Relaxed surfaces of AuNCa3 (Pm-3m)

Miller indices refer to the conventional cell with roughly a = 4.8 Å. A slab's termination, or an adsorbate's site, needn't be the most stable one. Unless it was free, the lattice is the bulk crystal's, which may come from another functional.

A (100) slab (2 Au, 6 Ca and 2 N atoms), relaxed in RPBE with the first 5 atoms held:
10
Lattice="4.9016 0 0 0 4.9016 0 0 0 22.3724" pbc="T T F"
Ca 2.451 2.451 6.347
Au 0 0 6.594
Ca 2.451 0 8.711
Ca 0 2.451 8.711
N 2.451 2.451 8.711
Au 0 0 11.187
Ca 2.451 2.451 11.195
N 2.451 2.451 13.53
Ca 2.451 0 13.695
Ca 0 2.451 13.695

A (100) slab (2 Au, 6 Ca and 2 N atoms), relaxed in RPBE with the first 5 atoms held:
10
Lattice="4.9016 0 0 0 4.9016 0 0 0 22.3724" pbc="T T F"
Ca 2.451 0 6.214
Ca 0 2.451 6.214
N 2.451 2.451 6.372
Au 0 0 8.711
Ca 2.451 2.451 8.711
Ca 2.451 0 11.149
Ca 0 2.451 11.149
N 2.451 2.451 11.28
Au 0 0 13.317
Ca 2.451 2.451 13.572

A (100) slab with H added as an adsorbate (4 Au, 12 Ca, 1 H and 4 N atoms), relaxed in RPBE with the first 10 atoms held:
21
Lattice="4.9016 4.9016 0 -4.9016 4.9016 0 0 0 22.3724" pbc="T T F"
Ca -2.451 2.451 6.347
Ca 2.451 2.451 6.347
Au 0 0 6.594
Au 0 4.902 6.594
N -2.451 2.451 8.711
Ca 0 2.451 8.711
N 2.451 2.451 8.711
Ca -2.451 4.902 8.711
Ca 2.451 4.902 8.711
Ca 0 7.352 8.711
Au 0.006 0.006 11.005
Au 0.003 4.904 11.144
Ca 2.448 2.448 11.208
Ca 2.45 7.352 11.209
N 2.448 2.448 13.532
N 2.449 7.351 13.533
Ca -0.001 2.432 13.768
Ca -2.47 4.901 13.768
Ca 2.469 4.899 13.766
Ca -0.002 7.371 13.766
H 0.003 0.003 14.363

A (100) slab with H added as an adsorbate (4 Au, 12 Ca, 1 H and 4 N atoms), relaxed in RPBE with the first 10 atoms held:
21
Lattice="4.9016 4.9016 0 -4.9016 4.9016 0 0 0 22.3724" pbc="T T F"
Ca -2.451 2.451 6.347
Ca 2.451 2.451 6.347
Au 0 0 6.594
Au 0 4.902 6.594
N -2.451 2.451 8.711
Ca 0 2.451 8.711
N 2.451 2.451 8.711
Ca -2.451 4.902 8.711
Ca 2.451 4.902 8.711
Ca 0 7.352 8.711
Ca -2.451 2.451 11.12
Ca 2.451 2.451 11.169
Au 0 0 11.26
Au 0 4.902 11.26
N -2.451 2.451 13.481
Ca -0.086 2.449 13.598
N 2.451 2.451 13.605
Ca -2.449 4.815 13.598
Ca 2.449 4.988 13.598
Ca 0.086 7.355 13.598
H 2.451 2.451 14.651

A (100) slab with N added as an adsorbate (4 Au, 12 Ca and 5 N atoms), relaxed in RPBE with the first 10 atoms held:
21
Lattice="4.9016 4.9016 0 -4.9016 4.9016 0 0 0 22.3724" pbc="T T F"
Ca -2.451 2.451 6.347
Ca 2.451 2.451 6.347
Au 0 0 6.594
Au 0 4.902 6.594
N -2.451 2.451 8.711
Ca 0 2.451 8.711
N 2.451 2.451 8.711
Ca -2.451 4.902 8.711
Ca 2.451 4.902 8.711
Ca 0 7.352 8.711
Au 0 4.902 11.025
Au 0 0 11.172
Ca -2.451 2.451 11.238
Ca 2.451 2.451 11.238
N -2.451 2.451 13.526
N 2.451 2.451 13.526
N 0 0 13.554
Ca 0 2.285 13.776
Ca -2.616 4.902 13.776
Ca 2.616 4.902 13.776
Ca 0 7.518 13.776
